Relaxed point defects in K2SrSnTe4 (P21212)

Each is one defect in a periodic cell, named by the atoms that it adds and removes. Nearby atoms may have rearranged, and its site needn't be the most stable one. Unless it was free, the lattice is the bulk crystal's, which may come from another functional.

Sn in place of one K atom (K11Sn7Sr6Te24, charge +1), relaxed in r2SCAN+rVV10:
48
Lattice="8.0442 -8.3582 0 8.0442 0 -8.7115 8.0442 8.3582 8.7115" pbc="T T T"
Te 14.264 -5.673 -7.996
Sn 8.033 -0.009 -7.43
Sn 16.123 -4.255 -6.474
Sr 12.089 -4.149 -5.87
Te 9.497 2.222 -5.009
Te 14.702 -2.496 -4.861
Te 10.633 -1.795 -3.808
Te 18.727 -1.718 -3.775
Te 13.551 1.77 -3.815
Te 13.446 -6.587 -3.741
Sr 8.043 -0.015 -2.886
Sr 16.105 -0.02 -2.798
Sn 4 -0.084 -2.209
Sn 12.082 -0.004 -2.24
K 16.111 -4.252 -2.085
K 7.986 -4.124 -2.122
K 16.095 4.17 -2.124
K 12.04 -4.192 -1.624
K 12.09 4.169 -1.633
Te 10.094 -7.056 -0.692
Te 5.867 -1.413 -0.68
Te 13.912 -1.383 -0.699
Te 22.055 -1.328 -0.683
Te 10.208 1.361 -0.738
Te 18.275 1.408 -0.666
Te 9.874 -2.83 0.722
Te 17.923 -2.772 0.709
Te 6.197 2.817 0.74
Te 14.268 2.845 0.707
Te 17.87 5.729 0.708
K 8.049 -0.005 1.689
K 16.078 0.017 1.68
K 4.054 0.014 2.115
K 12.062 0.007 2.054
K 20.093 0.012 2.12
Sn 16.067 4.251 2.239
Sn 8.063 4.182 2.254
Sr 12.068 4.195 2.811
Sr 12.07 -4.199 2.863
Te 14.624 6.121 3.69
Te 14.628 -2.398 3.814
Te 9.523 2.406 3.832
Te 17.537 2.503 3.823
Te 13.557 1.839 4.885
Te 10.595 6.553 4.881
Sr 16.083 -0.006 5.753
Sn 12.1 0.097 6.497
K 12.039 4.182 7.055

Sn in place of one K atom (K11Sn7Sr6Te24, charge +2, atomic moments summing to 0.6 μB), relaxed in r2SCAN+rVV10:
48
Lattice="8.0442 -8.3582 0 8.0442 0 -8.7115 8.0442 8.3582 8.7115" pbc="T T T"
Te 14.301 -5.723 -7.959
Sn 8.049 0.004 -7.476
Sn 16.143 -4.271 -6.45
Sr 12.094 -4.141 -5.863
Te 9.456 2.038 -5.111
Te 14.72 -2.542 -4.818
Te 10.611 -1.754 -3.831
Te 13.556 1.782 -3.814
Te 13.43 -6.622 -3.719
Te 18.74 -1.734 -3.736
Sr 8.024 -0.029 -2.788
Sr 16.117 -0.006 -2.783
Sn 3.978 -0.124 -2.196
Sn 12.078 0.018 -2.243
K 7.973 -4.121 -2.121
K 16.088 4.181 -2.141
K 16.122 -4.257 -2.047
K 12.042 -4.177 -1.633
K 12.106 4.172 -1.612
Te 10.069 -7.036 -0.709
Te 13.899 -1.383 -0.715
Te 22.106 -1.309 -0.703
Te 10.213 1.37 -0.72
Te 18.29 1.429 -0.656
Te 5.835 -1.457 -0.642
Te 9.876 -2.838 0.74
Te 17.921 -2.77 0.705
Te 6.197 2.812 0.728
Te 14.278 2.855 0.711
Te 17.847 5.784 0.738
K 8.039 -0.008 1.717
K 16.079 0.016 1.658
K 4.1 0.026 2.106
K 12.065 -0.004 2.066
K 20.051 -0.003 2.108
Sn 8.063 4.178 2.248
Sn 16.056 4.265 2.247
Sr 12.065 4.21 2.802
Sr 12.075 -4.229 2.872
Te 14.653 6.257 3.599
Te 14.617 -2.396 3.791
Te 9.527 2.412 3.832
Te 17.54 2.537 3.834
Te 13.555 1.858 4.861
Te 10.583 6.531 4.875
Sr 16.086 0.009 5.696
Sn 12.116 0.123 6.499
K 12.017 4.174 7.037

Sn in place of one Sr atom (K12Sn7Sr5Te24, charge +2), relaxed in r2SCAN+rVV10:
48
Lattice="8.0442 -8.3582 0 8.0442 0 -8.7115 8.0442 8.3582 8.7115" pbc="T T T"
Te 14.238 -5.622 -8.055
K 8.04 0.033 -6.893
Sn 15.933 -4.084 -6.49
Sr 11.997 -4.216 -6.285
Te 17.417 -5.766 -4.881
Te 14.312 -2.418 -4.853
Te 18.552 -1.743 -3.782
Te 13.391 1.814 -3.843
Te 14.187 -6.93 -3.739
Te 9.961 -1.454 -3.729
Sr 15.987 0.059 -2.72
Sn 4.193 -0.13 -2.307
Sn 8.034 -0.03 -2.251
Sn 11.896 0.099 -2.266
K 8.029 -4.364 -2.138
K 16.041 -4.047 -2.068
K 16.074 4.182 -2.121
K 12.013 -4.174 -1.874
K 12.082 4.236 -1.691
Te 10.413 -7.07 -0.808
Te 6.165 -1.514 -0.755
Te 21.983 -1.375 -0.702
Te 13.641 -1.335 -0.699
Te 18.265 1.362 -0.69
Te 9.885 1.461 -0.749
Te 14.352 2.703 0.634
Te 17.896 5.687 0.593
Te 9.708 -2.714 0.658
Te 6.134 2.839 0.706
Te 9.912 5.478 0.734
K 16.113 -0.076 1.704
K 7.936 0.031 1.911
K 20.133 -0.086 2.009
K 3.962 0.097 2.091
K 11.986 0.003 2.157
Sn 16.196 4.094 2.155
Sn 8.038 4.138 2.258
Sr 11.988 -4.06 2.781
Sr 12.167 4.089 2.809
Te 14.637 -2.425 3.822
Te 17.743 2.393 3.829
Te 14.776 5.804 3.791
Te 9.508 2.4 3.873
Te 10.748 6.534 4.81
Te 13.599 1.704 4.878
Sr 16.167 -0.114 5.887
Sn 12.074 -0.011 6.479
K 12.041 4.071 6.916

Sn in place of one Sr atom (K12Sn7Sr5Te24, charge +1, atomic moments summing to 0.6 μB), relaxed in r2SCAN+rVV10:
48
Lattice="8.0442 -8.3582 0 8.0442 0 -8.7115 8.0442 8.3582 8.7115" pbc="T T T"
Te 14.225 -5.562 -8.026
K 8.039 0.021 -6.928
Sn 16.016 -4.121 -6.483
Sr 12.037 -4.207 -6.033
Te 14.475 -2.379 -4.874
Te 9.42 2.514 -4.867
Te 13.772 -6.735 -3.798
Te 18.591 -1.764 -3.793
Te 10.356 -1.658 -3.798
Te 13.458 1.804 -3.824
Sr 16.029 0.015 -2.77
Sn 8.018 -0.049 -2.739
Sn 4.107 -0.092 -2.269
Sn 11.961 0.065 -2.268
K 8.045 -4.255 -2.111
K 16.018 -4.149 -2.08
K 16.08 4.171 -2.101
K 12.019 -4.194 -1.749
K 12.026 4.17 -1.667
Te 9.901 1.348 -0.866
Te 6.135 -1.405 -0.84
Te 10.327 -7.069 -0.735
Te 21.948 -1.393 -0.688
Te 13.731 -1.332 -0.69
Te 18.259 1.365 -0.705
Te 17.926 -2.851 0.716
Te 9.796 -2.743 0.682
Te 6.135 2.838 0.726
Te 14.312 2.752 0.689
Te 17.926 5.607 0.662
K 16.097 -0.051 1.699
K 7.983 0.028 1.772
K 4.022 0.04 2.089
K 11.983 0.009 2.114
K 20.11 -0.042 2.053
Sn 16.155 4.135 2.224
Sn 8.03 4.157 2.254
Sr 12.006 -4.113 2.823
Sr 12.114 4.137 2.828
Te 14.63 -2.417 3.83
Te 9.499 2.395 3.841
Te 14.695 5.878 3.818
Te 17.644 2.372 3.853
Te 13.561 1.728 4.884
Te 10.666 6.542 4.862
Sr 16.113 -0.075 5.906
Sn 12.067 -0.013 6.48
K 12.079 4.128 6.991
